Relaxed structures: Pm-3m Sc3InN(110) on R-3m RbDyO2(10-14)

3 cells of Sc3InN(110) on 3 of RbDyO2(10-14), with [1-11] along [20-2-1]; the film is strained by −1.3% and −4.7% in the plane and +1.9% along its normal. The learned potential PET-MAD placed the film on the substrate, for up to three pairs of terminations. DFT then relaxed up to 6 Å on each side of the interface, with the rest of the substrate held and the rest of the film rigid, and the same atoms of each slab alone.

The interface (24 Dy, 12 In, 12 N, 48 O, 24 Rb and 36 Sc atoms), relaxed in r2SCAN+rVV10:
156
Lattice="0 7.6131 0 -10.3993 0 0 0 0 48" pbc="T T F"
Rb -8.658 4.134 7.417
Rb -5.191 4.134 7.417
Rb -1.725 4.134 7.417
O -6.937 6.509 7.705
O -3.47 6.509 7.705
O -0.004 6.509 7.705
Dy -8.668 0.283 7.965
Dy -5.202 0.283 7.965
Dy -1.736 0.283 7.965
O -6.935 1.851 8.073
O -3.469 1.851 8.073
O -0.003 1.851 8.073
O -8.668 0.466 10.141
O -5.201 0.466 10.141
O -1.735 0.466 10.141
Dy -6.934 2.004 10.349
Dy -3.468 2.004 10.349
Dy -0.001 2.004 10.349
Rb -10.396 5.701 10.354
Rb -6.93 5.701 10.354
Rb -3.464 5.701 10.354
O -8.668 3.46 10.634
O -5.201 3.46 10.634
O -1.735 3.46 10.634
O -6.933 2.028 12.687
O -3.466 2.028 12.687
O 0 2.028 12.687
Dy -8.666 3.528 12.936
Dy -5.2 3.528 12.936
Dy -1.733 3.528 12.936
Rb -8.666 7.334 12.936
Rb -5.2 7.334 12.936
Rb -1.733 7.334 12.936
O -6.933 5.027 13.186
O -3.466 5.027 13.186
O 0 5.027 13.186
O -8.666 3.607 15.241
O -5.2 3.607 15.241
O -1.733 3.607 15.241
Rb -6.933 1.3 15.49
Rb -3.466 1.3 15.49
Rb 0 1.3 15.49
Dy -6.933 5.106 15.49
Dy -3.466 5.106 15.49
Dy 0 5.106 15.49
O -8.666 6.606 15.74
O -5.2 6.606 15.74
O -1.733 6.606 15.74
O -6.933 5.185 17.794
O -3.466 5.185 17.794
O 0 5.185 17.794
Rb -8.666 2.878 18.044
Rb -5.2 2.878 18.044
Rb -1.733 2.878 18.044
Dy -8.666 6.685 18.044
Dy -5.2 6.685 18.044
Dy -1.733 6.685 18.044
O -6.933 0.571 18.293
O -3.466 0.571 18.293
O 0 0.571 18.293
O -8.666 6.763 20.348
O -5.2 6.763 20.348
O -1.733 6.763 20.348
Dy -6.933 0.65 20.597
Dy -3.466 0.65 20.597
Dy 0 0.65 20.597
Rb -6.933 4.456 20.597
Rb -3.466 4.456 20.597
Rb 0 4.456 20.597
O -8.666 2.149 20.847
O -5.2 2.149 20.847
O -1.733 2.149 20.847
O -3.439 0.739 22.881
O -6.951 0.752 22.883
O -0.006 0.757 22.884
Dy -1.737 2.191 23.033
Dy -8.653 2.236 23.15
Dy -5.204 2.204 23.169
Rb -1.786 6.009 23.184
Rb -8.648 6.137 23.214
O -6.935 3.827 23.383
O -3.416 3.616 23.505
O -0.06 3.683 23.507
Rb -5.152 6.201 23.483
O -5.322 2.355 25.348
O -8.639 2.439 25.362
Rb -10.395 0.096 25.649
Dy -6.979 3.861 25.599
Dy -0.015 3.862 25.734
O -1.79 5.122 25.678
Dy -3.401 3.589 25.772
O -8.732 5.41 26.111
O -1.593 2.247 26.21
O -5.089 4.924 26.411
Rb -6.881 0.744 26.746
Rb -3.435 7.092 26.74
Sc -8.575 5.994 28.056
Sc -1.659 1.817 28.242
Sc -5.273 4.344 28.335
In -9.528 1.3 29.641
Sc -4.389 1.507 29.62
Sc -0.939 6.502 29.595
N -2.564 0.322 29.654
Sc -7.901 3.763 29.68
N -9.545 5.245 29.734
N -6.043 2.805 29.813
In -2.687 4.045 29.764
In -6.161 6.567 29.842
Sc -0.09 3.925 31.166
Sc -3.536 6.537 31.161
Sc -6.957 1.413 31.259
Sc -1.792 1.433 31.326
Sc -8.718 6.473 31.308
Sc -5.265 4.003 31.387
Sc -9.568 1.456 32.848
N -7.851 0.182 32.904
In -4.37 1.464 32.903
N -0.906 2.731 32.887
In -7.862 3.987 32.91
Sc -2.629 4.021 32.891
N -4.359 5.296 32.907
Sc -6.102 6.55 32.909
In -0.914 6.529 32.872
Sc -6.968 1.474 34.492
Sc -1.769 1.475 34.492
Sc -5.235 4.013 34.492
Sc -0.035 4.011 34.492
Sc -3.502 6.549 34.492
Sc -8.702 6.55 34.492
N -2.638 0.194 36.074
In -9.592 1.447 36.082
Sc -4.362 1.474 36.074
N -6.105 2.731 36.074
Sc -7.828 4.011 36.074
In -2.659 3.985 36.082
N -9.571 5.269 36.074
In -6.126 6.523 36.082
Sc -0.895 6.549 36.074
Sc -7.016 1.413 37.595
Sc -0.083 3.951 37.595
Sc -3.549 6.489 37.595
Sc -1.796 1.405 37.8
Sc -5.263 3.943 37.8
Sc -8.729 6.481 37.8
In -4.411 1.376 39.146
In -7.878 3.913 39.146
In -0.945 6.451 39.146
N -7.779 0.292 39.282
N -0.846 2.83 39.282
N -4.312 5.367 39.282
Sc -9.673 1.343 39.486
Sc -2.74 3.881 39.486
Sc -6.206 6.419 39.486
Sc -6.858 1.622 40.595
Sc -10.324 4.16 40.595
Sc -3.391 6.698 40.595

The strained slab of Pm-3m Sc3InN(110) alone (12 In, 12 N and 36 Sc atoms), relaxed in r2SCAN+rVV10:
60
Lattice="0 7.6131 0 -10.3993 0 0 0 0 25.6" pbc="T T F"
Sc -1.698 1.58 6.618
Sc -5.165 4.118 6.618
Sc -8.631 6.656 6.618
Sc -4.452 1.391 7.861
Sc -7.918 3.929 7.861
Sc -0.985 6.467 7.861
N -2.582 0.307 8.011
N -6.049 2.845 8.011
N -9.515 5.383 8.011
In -9.594 1.422 8.091
In -2.661 3.96 8.091
In -6.128 6.498 8.091
Sc -6.996 1.434 9.493
Sc -0.063 3.972 9.493
Sc -3.53 6.509 9.493
Sc -1.8 1.45 9.669
Sc -5.266 3.988 9.669
Sc -8.732 6.526 9.669
N -7.836 0.218 11.211
Sc -9.563 1.494 11.211
In -4.386 1.476 11.194
N -0.903 2.756 11.211
In -7.853 4.013 11.194
Sc -2.63 4.031 11.211
N -4.37 5.294 11.211
Sc -6.096 6.569 11.211
In -0.92 6.551 11.194
Sc -6.968 1.496 12.803
Sc -1.769 1.498 12.803
Sc -5.236 4.036 12.803
Sc -0.035 4.034 12.803
Sc -8.702 6.573 12.803
Sc -3.502 6.572 12.803
N -2.639 0.217 14.385
In -9.592 1.47 14.392
Sc -4.362 1.496 14.385
N -6.105 2.754 14.385
Sc -7.829 4.034 14.385
In -2.659 4.008 14.392
N -9.572 5.292 14.385
In -6.126 6.546 14.392
Sc -0.896 6.572 14.385
Sc -7.016 1.436 15.905
Sc -0.083 3.974 15.905
Sc -3.55 6.512 15.905
Sc -1.797 1.428 16.111
Sc -5.263 3.966 16.111
Sc -8.729 6.504 16.111
In -4.412 1.399 17.457
In -7.878 3.936 17.457
In -0.945 6.474 17.457
N -7.779 0.315 17.593
N -0.846 2.853 17.593
N -4.313 5.39 17.593
Sc -9.673 1.366 17.796
Sc -2.74 3.904 17.796
Sc -6.206 6.441 17.796
Sc -6.858 1.645 18.906
Sc -10.324 4.183 18.906
Sc -3.391 6.72 18.906
